Relaxed crystal structures

V4Ga2C (Fd-3m), relaxed in r2SCAN:
{"group": "Fd-3m", "origin": 2, "cell": {"a": 11.124}, "sites": [["V", "16c", 0, 0, 0], ["V", "48f", 0.4274, 0.125, 0.125], ["Ga", "32e", 0.2182, 0.2182, 0.2182], ["C", "16d", 0.5, 0.5, 0.5]]}

V2WC3 (P63/mmc), relaxed in r2SCAN:
{"group": "P6_3/mmc", "cell": {"a": 2.944, "c": 14.992}, "sites": [["C", "2a", 0, 0, 0], ["V", "4f", "1/3", "2/3", 0.0774], ["C", "4f", "2/3", "1/3", 0.1613], ["W", "2b", 0, 0, 0.25]]}

V2WC2 (P63mc), relaxed in r2SCAN:
{"group": "P6_3mc", "cell": {"a": 2.898, "c": 14.642}, "sites": [["V", "2b", "1/3", "2/3", 0], ["C", "2b", "2/3", "1/3", 0.0738], ["V", "2a", 0, 0, 0.1537], ["C", "2b", "1/3", "2/3", 0.2486], ["W", "2a", 0, 0, 0.3398]]}

V2Re2C (P-3m1), relaxed in r2SCAN:
{"group": "P-3m1", "cell": {"a": 2.816, "c": 8.91}, "sites": [["C", "1a", 0, 0, 0], ["V", "2d", "1/3", "2/3", 0.1299], ["Re", "2d", "2/3", "1/3", 0.3804]]}

V2CrC3 (P-6m2), relaxed in r2SCAN:
{"group": "P-6m2", "cell": {"a": 2.825, "c": 7.79}, "sites": [["Cr", "1a", 0, 0, 0], ["C", "2h", "1/3", "2/3", 0.1596], ["V", "2g", 0, 0, 0.3319], ["C", "1f", "2/3", "1/3", 0.5]]}

V2ReC (P63/mmc), relaxed in r2SCAN:
{"group": "P6_3/mmc", "cell": {"a": 2.838, "c": 13.292}, "sites": [["C", "2a", 0, 0, 0], ["V", "4f", "1/3", "2/3", 0.0873], ["Re", "2d", "2/3", "1/3", 0.25]]}

TiV3Os3C2 (P63mc), relaxed in r2SCAN:
{"group": "P6_3mc", "cell": {"a": 2.833, "c": 31.09}, "sites": [["V", "2b", "1/3", "2/3", 0], ["C", "2a", 0, 0, 0.0368], ["V", "2b", "2/3", "1/3", 0.0743], ["Os", "2b", "1/3", "2/3", 0.1426], ["Os", "2b", "2/3", "1/3", 0.2107], ["Os", "2b", "1/3", "2/3", 0.2783], ["V", "2b", "2/3", "1/3", 0.3475], ["C", "2a", 0, 0, 0.3839], ["Ti", "2b", "1/3", "2/3", 0.4253]]}
